Relaxed surfaces of MnGe (P213)

Miller indices refer to the conventional cell with roughly a = 4.8 Å. A slab's termination, or an adsorbate's site, needn't be the most stable one. Unless it was free, the lattice is the bulk crystal's, which may come from another functional.

A (210) slab (40 Ge and 40 Mn atoms), relaxed in r2SCAN with the first 20 atoms held:
80
Lattice="9.7362 0 0 0.1451 10.8615 0 0 0 23.6017" pbc="T T F"
Ge 3.233 7.492 9.968
Ge 8.101 7.492 9.968
Mn 1.699 1.215 11.526
Mn 6.567 1.215 11.526
Ge 0.803 6.546 11.469
Ge 5.671 6.546 11.469
Mn 0.625 3.981 11.622
Mn 5.493 3.981 11.622
Ge 1.744 9.385 11.726
Ge 6.612 9.385 11.726
Ge 4.029 0.291 11.879
Ge 8.897 0.291 11.879
Mn 3.133 5.708 11.993
Mn 8.001 5.708 11.993
Ge 3.161 3.137 12.133
Ge 8.029 3.137 12.133
Mn 4.28 8.469 12.091
Mn 9.148 8.469 12.091
Ge 0.73 2.191 13.634
Ge 5.598 2.191 13.634
Ge 0.726 4.417 7.027
Ge 5.594 4.417 7.027
Ge 4.782 8.963 6.993
Ge 9.65 8.963 6.993
Ge 1.631 6.877 7.108
Ge 6.499 6.877 7.108
Mn 2.347 9.483 7.322
Mn 7.215 9.483 7.322
Mn 0.709 1.844 7.365
Mn 5.577 1.844 7.365
Ge 3.169 0.915 7.616
Ge 8.038 0.915 7.616
Mn 3.094 3.538 7.621
Mn 7.963 3.538 7.621
Mn 4.111 6.389 7.756
Mn 8.979 6.389 7.756
Ge 0.882 10.743 9.136
Ge 5.75 10.743 9.136
Mn 1.773 5.568 9.383
Mn 6.641 5.568 9.383
Mn 0.727 8.221 9.404
Mn 5.595 8.221 9.404
Ge 1.665 2.918 9.574
Ge 6.534 2.918 9.574
Ge 4.164 4.628 9.663
Ge 9.032 4.628 9.663
Mn 3.276 10.06 9.844
Mn 8.144 10.06 9.844
Mn 4.19 1.898 9.87
Mn 9.058 1.898 9.87
Mn 1.679 7.781 13.742
Mn 6.548 7.781 13.742
Mn 0.778 10.514 13.846
Mn 5.646 10.514 13.846
Ge 1.7 5.021 13.962
Ge 6.568 5.021 13.962
Ge 4.06 6.773 14.037
Ge 8.928 6.773 14.037
Mn 3.094 1.384 14.118
Mn 7.962 1.384 14.118
Mn 4.164 4.148 14.202
Mn 9.032 4.148 14.202
Ge 3.291 9.687 14.382
Ge 8.159 9.687 14.382
Mn 1.72 3.061 15.89
Mn 6.588 3.061 15.89
Mn 0.514 6.009 15.992
Mn 5.382 6.009 15.992
Ge 0.63 8.744 16.033
Ge 5.498 8.744 16.033
Mn 3.011 7.805 16.215
Mn 7.879 7.805 16.215
Ge 1.921 0.334 16.318
Ge 6.789 0.334 16.318
Mn 4.375 0.329 16.37
Mn 9.243 0.329 16.37
Ge 4.183 3.077 16.517
Ge 9.051 3.077 16.517
Ge 2.956 5.274 16.61
Ge 7.824 5.274 16.61

A (201) slab (40 Ge and 40 Mn atoms), relaxed in r2SCAN with the first 32 atoms held:
80
Lattice="9.7274 0 0 -0.1453 10.8694 0 0 0 25.5293" pbc="T T F"
Mn 1.752 0.801 10.932
Mn 6.616 0.801 10.932
Mn 3.098 3.422 10.858
Mn 7.962 3.422 10.858
Ge 3.104 7.948 11.203
Ge 7.967 7.948 11.203
Ge 1.625 5.334 11.47
Ge 6.489 5.334 11.47
Ge 4.119 1.12 11.894
Ge 8.983 1.12 11.894
Ge 0.662 9.422 12.138
Ge 5.525 9.422 12.138
Mn 4.125 5.731 12.41
Mn 8.989 5.731 12.41
Mn 0.679 3.014 12.532
Mn 5.543 3.014 12.532
Mn 3.025 9.932 13.023
Mn 7.889 9.932 13.023
Mn 1.68 7.311 13.097
Mn 6.543 7.311 13.097
Ge 3.176 3.588 13.368
Ge 8.04 3.588 13.368
Ge 1.697 0.974 13.635
Ge 6.561 0.974 13.635
Ge 4.047 7.63 14.059
Ge 8.91 7.63 14.059
Ge 0.734 5.063 14.303
Ge 5.598 5.063 14.303
Mn 4.198 1.371 14.575
Mn 9.061 1.371 14.575
Mn 0.607 9.523 14.697
Mn 5.471 9.523 14.697
Ge 1.665 3.16 7.334
Ge 6.529 3.16 7.334
Ge 0.574 7.668 7.891
Ge 5.438 7.668 7.891
Mn 4.08 3.576 8.075
Mn 8.944 3.576 8.075
Mn 0.563 0.993 8.219
Mn 5.427 0.993 8.219
Mn 2.986 7.8 8.682
Mn 7.85 7.8 8.682
Ge 3.025 1.319 8.766
Ge 7.889 1.319 8.766
Mn 1.599 5.265 8.796
Mn 6.462 5.265 8.796
Ge 1.555 9.765 9.096
Ge 6.419 9.765 9.096
Ge 4.004 5.593 9.522
Ge 8.868 5.593 9.522
Ge 0.684 2.891 9.993
Ge 5.547 2.891 9.993
Mn 4.041 10.078 10.153
Mn 8.905 10.078 10.153
Mn 0.609 7.384 10.458
Mn 5.473 7.384 10.458
Mn 3.112 5.545 15.13
Mn 7.976 5.545 15.13
Mn 1.744 2.95 15.397
Mn 6.608 2.95 15.397
Ge 3.084 10.098 15.515
Ge 7.947 10.098 15.515
Ge 1.595 7.443 15.903
Ge 6.459 7.443 15.903
Ge 4.1 3.31 16.481
Ge 8.964 3.31 16.481
Ge 0.739 0.819 16.704
Ge 5.603 0.819 16.704
Mn 4.054 7.737 16.781
Mn 8.918 7.737 16.781
Mn 0.641 5.297 16.871
Mn 5.505 5.297 16.871
Mn 3.127 1.152 17.219
Mn 7.991 1.152 17.219
Mn 1.677 9.45 17.457
Mn 6.54 9.45 17.457
Ge 3.044 5.414 17.712
Ge 7.907 5.414 17.712
Ge 4.109 9.9 18.169
Ge 8.973 9.9 18.169
